Relaxed structures: R-3m NaN3(01-12) on Fd-3m Si(100)

3 cells of NaN3(01-12) on 4 of Si(100), with [01-1-1] along [001]; the film is strained by +1.9% and −0.9% in the plane and +0.7% along its normal. The learned potential PET-MAD placed the film on the substrate, for up to three pairs of terminations. DFT then relaxed up to 6 Å on each side of the interface, with the rest of the substrate held and the rest of the film rigid, and the same atoms of each slab alone.

The interface (8 H, 63 N, 21 Na and 68 Si atoms), relaxed in r2SCAN+rVV10:
160
Lattice="3.8403 3.8403 0 -7.6806 7.6806 0 0 0 57.6" pbc="T T F"
H -1.918 5.5 7.193
H 1.923 5.5 7.193
H -5.758 9.34 7.193
H -1.918 9.34 7.193
H -1.926 3.691 8.343
H 1.915 3.691 8.343
H -5.766 7.531 8.343
H -1.926 7.531 8.343
Si -1.921 2.223 8.566
Si 1.92 2.223 8.566
Si -5.761 6.063 8.566
Si -1.921 6.063 8.566
Si -0.001 1.896 9.858
Si -3.842 5.736 9.858
Si -0.001 5.736 9.858
Si -3.842 9.576 9.858
Si 0 3.818 11.214
Si -3.84 7.658 11.214
Si 0 7.658 11.214
Si -3.84 11.498 11.214
Si -1.921 3.842 12.57
Si 1.92 3.842 12.57
Si -5.761 7.683 12.57
Si -1.921 7.683 12.57
Si -1.92 1.92 13.925
Si 1.92 1.92 13.925
Si -5.76 5.76 13.925
Si -1.92 5.76 13.925
Si 0 1.92 15.282
Si -3.84 5.76 15.282
Si 0 5.76 15.282
Si -3.84 9.601 15.282
Si 0 0 16.64
Si -3.84 3.84 16.64
Si 0 3.84 16.64
Si -3.84 7.681 16.64
Si -1.92 3.84 17.998
Si 1.92 3.84 17.998
Si -5.76 7.681 17.998
Si -1.92 7.681 17.998
Si -1.92 1.92 19.356
Si 1.92 1.92 19.356
Si -5.76 5.76 19.356
Si -1.92 5.76 19.356
Si 0 1.92 20.713
Si -3.84 5.76 20.713
Si 0 5.76 20.713
Si -3.84 9.601 20.713
Si 0 0 22.071
Si -3.84 3.84 22.071
Si 0 3.84 22.071
Si -3.84 7.681 22.071
Si -1.92 3.84 23.429
Si 1.92 3.84 23.429
Si -5.76 7.681 23.429
Si -1.92 7.681 23.429
Si -1.92 1.92 24.787
Si 1.92 1.92 24.787
Si -5.76 5.76 24.787
Si -1.92 5.76 24.787
Si -0.006 5.767 26.104
Si -3.839 9.599 26.071
Si 0 1.937 26.203
Si -3.833 5.749 26.209
Si -0.006 3.932 27.537
Si 0.02 7.596 27.549
Si -3.814 7.766 27.486
Si -3.819 11.441 27.471
Si 1.95 3.781 28.849
Si -5.744 7.738 28.835
Si -1.935 7.619 28.897
Si -1.92 3.888 28.971
Si -4.971 5.773 29.924
Si -1.03 1.869 29.963
Si 1.375 1.916 30.198
Si -2.569 5.791 30.264
N -5.807 5.956 31.732
N -1.521 1.566 31.801
Na -0.012 5.081 32.47
N -5.274 6.707 32.495
Na -4.635 10.081 32.493
N -0.818 2.018 32.664
N 0.082 7.425 32.746
Na -2.221 7.368 32.791
N -2.949 4.296 33.182
N -4.757 7.446 33.218
N -0.097 2.433 33.456
N -2.12 5.037 33.568
N -4.403 10.555 34.882
N 0.785 5.355 35.137
N -1.971 8.094 35.171
N -3.673 11.259 35.482
Na 0.786 2.976 35.649
N 1.495 6.109 35.688
Na -4.333 8.073 35.653
N -1.167 8.783 35.677
Na -1.679 5.54 35.753
N -6.787 8.119 36.078
N -1.629 3.024 36.234
N -4.201 5.631 36.182
N 1.107 3.53 38.036
N -1.454 6.09 38.036
N -4.014 8.651 38.036
Na -1.177 3.413 38.555
N 2.025 4.05 38.557
Na -3.737 5.973 38.555
N -0.535 6.611 38.557
Na -6.297 8.534 38.555
N -3.096 9.171 38.557
N 2.942 4.57 39.077
N 0.382 7.131 39.077
N -2.178 9.691 39.077
N -0.979 4.005 40.909
N -3.539 6.565 40.909
N -6.1 9.125 40.909
Na -0.702 1.327 41.427
Na -3.263 3.887 41.427
N -0.061 4.525 41.429
Na -5.823 6.447 41.427
N -2.621 7.085 41.429
N -5.181 9.645 41.429
N 0.856 5.045 41.95
N -1.704 7.605 41.95
N -4.264 10.165 41.95
N -0.505 1.919 43.781
N -3.065 4.479 43.781
N -5.625 7.039 43.781
N 0.413 2.439 44.302
N -2.147 4.999 44.302
Na 1.052 5.642 44.3
N -4.707 7.559 44.302
Na -1.508 8.202 44.3
Na -4.068 10.762 44.3
N 1.331 2.959 44.822
N -1.229 5.519 44.822
N -3.79 8.079 44.822
N 1.529 5.966 46.7
N -1.032 8.526 46.7
N -3.592 11.086 46.7
N -1.519 2.865 47.149
N -4.08 5.425 47.149
N -6.64 7.985 47.149
Na 1.685 3.497 47.208
Na -0.875 6.057 47.208
Na -3.435 8.617 47.208
N -0.728 3.602 47.595
N -3.289 6.162 47.595
N -5.849 8.722 47.595
N 2.016 3.809 49.7
N -0.544 6.369 49.7
N -3.104 8.929 49.7
Na -0.401 3.942 50
N 2.819 4.604 50.038
Na -2.961 6.502 50
N 0.259 7.164 50.038
Na -5.521 9.062 50
N -2.301 9.725 50.038
N -0.228 1.548 50.375
N -2.788 4.109 50.375
N -5.348 6.669 50.375

The strained slab of R-3m NaN3(01-12) alone (63 N and 21 Na atoms), relaxed in r2SCAN+rVV10:
84
Lattice="3.8403 3.8403 0 -7.6806 7.6806 0 0 0 32" pbc="T T F"
N 2.691 4.957 7.062
N 0.131 7.517 7.065
N -2.429 10.078 7.066
N -0.355 1.905 7.393
N -2.915 4.466 7.394
Na 0.306 5.127 7.439
N -5.475 7.026 7.395
Na -2.254 7.688 7.439
Na -4.814 10.248 7.439
N 0.449 2.704 7.723
N -2.111 5.265 7.722
N -4.671 7.825 7.722
N 0.62 5.45 9.83
N -1.941 8.011 9.83
N -4.502 10.572 9.83
Na 0.769 3.002 10.226
Na -1.79 5.563 10.226
Na -4.351 8.123 10.226
N 1.409 6.195 10.271
N -1.151 8.756 10.271
N -3.712 11.316 10.271
N -1.639 3.101 10.712
N -4.199 5.662 10.712
N -6.759 8.221 10.712
N 1.113 3.535 12.605
N -1.447 6.095 12.605
N -4.007 8.655 12.605
Na -1.17 3.418 13.124
N 2.031 4.055 13.126
Na -3.73 5.978 13.124
N -0.529 6.615 13.126
Na -6.291 8.538 13.124
N -3.089 9.175 13.126
N 2.949 4.575 13.647
N 0.389 7.135 13.647
N -2.172 9.695 13.647
N -0.973 4.009 15.478
N -3.533 6.569 15.478
N -6.093 9.13 15.478
Na -0.696 1.332 15.996
Na -3.256 3.892 15.996
N -0.055 4.529 15.998
Na -5.816 6.452 15.996
N -2.615 7.089 15.998
N -5.175 9.65 15.998
N 0.863 5.049 16.519
N -1.697 7.61 16.519
N -4.258 10.17 16.519
N -0.499 1.923 18.35
N -3.059 4.484 18.35
N -5.619 7.044 18.35
N 0.419 2.443 18.871
N -2.141 5.004 18.871
Na 1.058 5.646 18.869
N -4.701 7.564 18.871
Na -1.502 8.207 18.869
Na -4.062 10.767 18.869
N 1.337 2.963 19.392
N -1.223 5.524 19.392
N -3.783 8.084 19.392
N 1.535 5.971 21.269
N -1.025 8.531 21.269
N -3.586 11.091 21.269
N -1.513 2.869 21.718
N -4.073 5.43 21.718
N -6.633 7.99 21.718
Na 1.691 3.501 21.778
Na -0.869 6.062 21.778
Na -3.429 8.622 21.778
N -0.722 3.607 22.164
N -3.282 6.167 22.164
N -5.842 8.727 22.164
N 2.023 3.814 24.269
N -0.538 6.374 24.269
N -3.098 8.934 24.269
Na -0.395 3.946 24.57
N 2.825 4.609 24.607
Na -2.955 6.506 24.57
N 0.265 7.169 24.607
Na -5.515 9.067 24.57
N -2.295 9.729 24.607
N -0.221 1.553 24.944
N -2.781 4.113 24.944
N -5.342 6.673 24.944
